Relaxed structures: Fm-3m CoSi2(111) on I4/mcm Hf2Si(101)

7 cells of CoSi2(111) on 3 of Hf2Si(101), with [1-21] along [010]; the film is strained by +0.6% and −4.9% in the plane and +2.1% along its normal. The learned potential PET-MAD placed the film on the substrate, for up to three pairs of terminations. DFT then relaxed up to 6 Å on each side of the interface, with the rest of the substrate held and the rest of the film rigid, and the same atoms of each slab alone.

The interface (28 Co, 36 Hf and 74 Si atoms), relaxed in r2SCAN+rVV10:
138
Lattice="-4.0375 5.1422 0 -7.8051 -10.2844 0 0 0 36" pbc="T T F"
Hf -8.825 -5.582 6.511
Hf -7.569 -0.44 6.511
Hf -2.276 -0.44 6.511
Si -11.441 -4.907 6.659
Si -6.148 -4.907 6.659
Si -4.892 0.236 6.659
Hf -6.119 -7.651 7.214
Hf -4.863 -2.508 7.214
Hf -3.607 2.634 7.214
Hf -8.822 -8.234 8.367
Hf -7.566 -3.091 8.367
Hf -6.31 2.051 8.367
Si -7.433 -5.845 8.802
Si -6.177 -0.702 8.802
Si -0.883 -0.702 8.802
Hf -10.073 -5.066 9.146
Hf -4.78 -5.066 9.146
Hf -3.524 0.076 9.146
Hf -6.059 -7.605 10.432
Hf -4.803 -2.463 10.432
Hf -3.547 2.679 10.432
Si -8.703 -6.834 10.803
Si -7.447 -1.692 10.803
Si -2.153 -1.692 10.803
Hf -7.323 -4.448 11.203
Hf -6.067 0.694 11.203
Hf -0.774 0.694 11.203
Hf -10.104 -5.078 12.436
Hf -4.794 -5.059 12.461
Hf -3.526 0.064 12.502
Si -8.717 -2.675 12.807
Si -2.164 2.446 12.816
Si -3.409 -2.683 12.866
Hf -7.332 -7.044 13.188
Hf -6.06 -1.908 13.221
Hf -4.795 3.214 13.236
Hf -7.317 -4.438 14.46
Hf -6.041 0.713 14.53
Hf -0.788 0.703 14.459
Si -10.014 -3.644 14.759
Si -4.646 -3.649 14.861
Si -3.387 1.446 14.934
Hf -9.824 -6.433 15.143
Hf -8.637 -1.27 15.193
Hf -3.18 -1.335 15.301
Hf -6.078 -1.921 16.479
Hf -7.329 -7.056 16.612
Si -11.266 -4.782 16.749
Hf -4.66 3.057 16.822
Si -4.551 0.361 16.933
Si -6.01 -4.678 16.998
Hf -8.683 -3.929 17.002
Hf -3.353 -4.105 17.229
Hf -1.855 1.24 17.304
Si -9.952 -6.477 17.864
Si -8.476 -1.444 17.909
Si -2.273 -0.945 18.611
Si -6.96 -8.756 18.807
Si -5.03 -2.819 18.796
Si -7.591 -5.242 18.952
Si -5.594 0.632 19.062
Co -4.022 4.616 19.137
Co -3.479 0.901 19.343
Co -8.454 -7.211 19.415
Co -5.388 -5.091 19.405
Co -6.657 -1.328 19.397
Co -8.866 -3.343 19.529
Co -2.886 -2.774 19.603
Si -1.355 1.085 20.227
Si -4.725 2.675 20.234
Si -9.763 -5.43 20.26
Si -4.175 -1.049 20.337
Si -6.312 -6.944 20.371
Si -6.812 -3.373 20.403
Si -7.567 0.432 20.505
Si -4.057 4.626 21.619
Si -8.453 -7.172 21.748
Si -3.416 0.972 21.727
Si -6.257 -1.284 21.839
Si -5.586 -4.992 21.89
Si -9.028 -3.488 21.856
Si -2.774 -2.712 21.874
Co -9.797 -5.506 22.546
Co -1.31 1.101 22.536
Co -6.352 -6.958 22.621
Co -6.904 -3.302 22.625
Co -4.134 -1.018 22.576
Co -4.676 2.665 22.561
Co -7.526 0.424 22.684
Si -7.035 -8.966 23.448
Si -7.679 -5.281 23.441
Si -4.813 -3.026 23.464
Si -8.251 -1.611 23.452
Si -2.011 -0.85 23.452
Si -5.403 0.659 23.452
Si -2.594 2.778 23.466
Si -6.303 -6.955 24.924
Si -9.725 -5.486 24.924
Si -6.919 -3.282 24.924
Si -4.112 -1.078 24.924
Si -7.534 0.391 24.924
Si -1.305 1.126 24.924
Si -4.727 2.595 24.924
Co -7.002 -8.957 25.751
Co -7.617 -5.284 25.751
Co -4.81 -3.08 25.751
Co -8.232 -1.611 25.751
Co -2.003 -0.876 25.751
Co -5.426 0.593 25.751
Co -2.619 2.797 25.751
Si -8.316 -7.282 26.577
Si -5.509 -5.078 26.577
Si -8.931 -3.609 26.577
Si -2.702 -2.874 26.577
Si -6.125 -1.405 26.577
Si -3.318 0.799 26.577
Si -3.933 4.472 26.577
Si -7.001 -8.952 28.049
Si -7.617 -5.279 28.049
Si -4.81 -3.075 28.049
Si -8.232 -1.606 28.049
Si -2.003 -0.871 28.049
Si -5.425 0.598 28.049
Si -2.619 2.802 28.049
Co -8.325 -7.269 28.886
Co -5.518 -5.065 28.886
Co -8.94 -3.596 28.886
Co -2.711 -2.861 28.886
Co -6.133 -1.392 28.886
Co -3.326 0.811 28.886
Co -3.942 4.484 28.886
Si -6.222 -7.057 29.552
Si -9.644 -5.588 29.552
Si -6.837 -3.384 29.552
Si -4.03 -1.18 29.552
Si -7.452 0.289 29.552
Si -1.223 1.024 29.552
Si -4.646 2.493 29.552

The strained slab of Fm-3m CoSi2(111) alone (28 Co and 56 Si atoms), relaxed in r2SCAN+rVV10:
84
Lattice="-4.0375 5.1422 0 -7.8051 -10.2844 0 0 0 24" pbc="T T F"
Si -7.067 -8.82 6.557
Si -7.683 -5.147 6.557
Si -4.876 -2.943 6.557
Si -8.298 -1.474 6.557
Si -2.069 -0.739 6.557
Si -5.491 0.73 6.557
Si -2.685 2.934 6.557
Co -8.385 -7.14 7.292
Co -5.578 -4.936 7.292
Co -9 -3.467 7.292
Co -2.771 -2.732 7.292
Co -6.194 -1.263 7.292
Co -3.387 0.941 7.292
Co -4.002 4.613 7.292
Si -6.282 -6.928 8.125
Si -9.704 -5.459 8.125
Si -6.897 -3.255 8.125
Si -4.09 -1.051 8.125
Si -7.513 0.418 8.125
Si -1.284 1.153 8.125
Si -4.706 2.622 8.125
Si -8.392 -7.138 9.593
Si -5.585 -4.934 9.593
Si -9.008 -3.465 9.593
Si -2.779 -2.731 9.593
Si -6.201 -1.261 9.593
Si -3.394 0.942 9.593
Si -4.009 4.615 9.593
Co -6.285 -6.932 10.433
Co -9.707 -5.463 10.433
Co -6.9 -3.259 10.433
Co -4.094 -1.056 10.433
Co -7.516 0.414 10.433
Co -1.287 1.148 10.433
Co -4.709 2.617 10.433
Si -6.982 -8.933 11.251
Si -7.598 -5.26 11.251
Si -4.791 -3.056 11.251
Si -8.213 -1.587 11.251
Si -1.984 -0.852 11.251
Si -5.406 0.617 11.251
Si -2.599 2.821 11.251
Si -6.278 -6.951 12.734
Si -9.7 -5.482 12.734
Si -6.893 -3.278 12.734
Si -4.086 -1.075 12.734
Si -7.508 0.395 12.734
Si -1.28 1.129 12.734
Si -4.702 2.598 12.734
Co -6.976 -8.953 13.56
Co -7.591 -5.28 13.56
Co -4.785 -3.077 13.56
Co -8.207 -1.607 13.56
Co -1.978 -0.873 13.56
Co -5.4 0.596 13.56
Co -2.593 2.8 13.56
Si -8.29 -7.278 14.387
Si -5.484 -5.074 14.387
Si -8.906 -3.605 14.387
Si -2.677 -2.87 14.387
Si -6.099 -1.401 14.387
Si -3.292 0.802 14.387
Si -3.908 4.475 14.387
Si -6.976 -8.948 15.858
Si -7.591 -5.275 15.858
Si -4.785 -3.072 15.858
Si -8.207 -1.602 15.858
Si -1.978 -0.868 15.858
Si -5.4 0.601 15.858
Si -2.593 2.805 15.858
Co -8.299 -7.266 16.696
Co -5.492 -5.062 16.696
Co -8.914 -3.593 16.696
Co -2.686 -2.858 16.696
Co -6.108 -1.389 16.696
Co -3.301 0.815 16.696
Co -3.916 4.488 16.696
Si -6.196 -7.053 17.361
Si -9.618 -5.584 17.361
Si -6.812 -3.38 17.361
Si -4.005 -1.177 17.361
Si -7.427 0.293 17.361
Si -1.198 1.027 17.361
Si -4.62 2.496 17.361
